Relaxed point defects in ZnGa2O4 (R3m)

Each is one defect in a periodic cell, named by the atoms that it adds and removes. Nearby atoms may have rearranged, and its site needn't be the most stable one. Unless it was free, the lattice is the bulk crystal's, which may come from another functional.

One O vacancy (Ga24O47Zn12), relaxed in r2SCAN:
83
Lattice="-2.947 -1.7014 -9.6019 0 10.2086 0 8.8409 25.5215 0" pbc="T T T"
Ga 2.939 15.301 -8.958
Ga 5.9 30.636 -8.96
Ga 0.004 10.208 -8.946
O -1.425 4.232 -8.292
O -0.009 6.806 -8.255
O -1.531 9.333 -8.295
O -0.004 11.972 -8.289
O 1.418 14.43 -8.293
O 2.956 17.071 -8.319
O 1.507 19.55 -8.288
O 4.377 19.53 -8.318
O 4.462 24.638 -8.295
O 5.893 32.39 -8.298
O 2.944 22.124 -8.25
O 5.88 27.232 -8.249
Ga 1.463 17.887 -7.253
Ga -1.495 2.545 -7.2
Ga 0.002 5.121 -7.192
Ga -1.466 7.657 -7.193
Ga 1.482 12.752 -7.181
Ga 2.925 20.416 -7.244
Ga 4.408 22.957 -7.189
Ga 5.888 25.543 -7.206
Ga 4.431 28.067 -7.175
O -0.006 13.615 -6.189
O 2.949 18.714 -6.207
O 5.888 23.825 -6.195
O 0 8.348 -6.054
O 1.335 16.258 -6.06
O 4.278 21.335 -6.055
O -1.619 0.936 -6.04
O -1.33 6.042 -6.041
O 1.624 11.14 -6.04
O 2.95 13.44 -6.036
O 4.558 26.449 -6.039
O 5.894 28.761 -6.031
Zn 0.005 10.211 -5.411
Zn 2.936 15.31 -5.408
Zn 5.895 30.629 -5.402
Ga 0.016 6.825 -4.8
Ga 2.964 22.096 -4.776
Ga 5.89 27.211 -4.785
Zn 0.003 3.402 -4.169
Zn 2.936 18.727 -4.184
Zn 5.877 23.826 -4.172
O -0.019 5.282 -3.521
O 1.322 7.572 -3.531
O 0 10.223 -3.458
O 1.625 12.671 -3.536
O 2.934 15.305 -3.457
O 4.554 17.77 -3.538
O 2.962 20.585 -3.505
O 4.278 22.867 -3.509
O 5.891 25.697 -3.526
O 7.207 28.005 -3.512
O 7.52 33.112 -3.544
O 5.925 20.4 -3.431
Ga 0.013 8.549 -2.392
Ga 1.445 11.074 -2.38
Ga 2.92 13.627 -2.383
Ga 4.39 16.133 -2.388
Ga 1.488 16.154 -2.384
Ga 5.851 18.71 -2.421
Ga 7.383 26.363 -2.381
Ga 7.352 31.521 -2.43
Ga 4.44 21.257 -2.329
O -0.027 1.639 -1.328
O 1.378 9.439 -1.32
O 1.513 14.515 -1.329
O 4.302 14.501 -1.321
O 2.944 16.894 -1.322
O 4.581 19.614 -1.293
O 5.936 21.957 -1.297
O 7.469 24.731 -1.324
O 0.005 6.828 -1.25
O 2.948 11.909 -1.234
O 5.875 27.207 -1.246
Zn 8.598 29.064 -0.76
Zn 2.962 18.725 -0.655
Zn 5.894 23.801 -0.651
Zn 6.357 20.153 -0.241
Zn -0.003 0.033 -0.029
Zn 2.916 15.294 -0.027
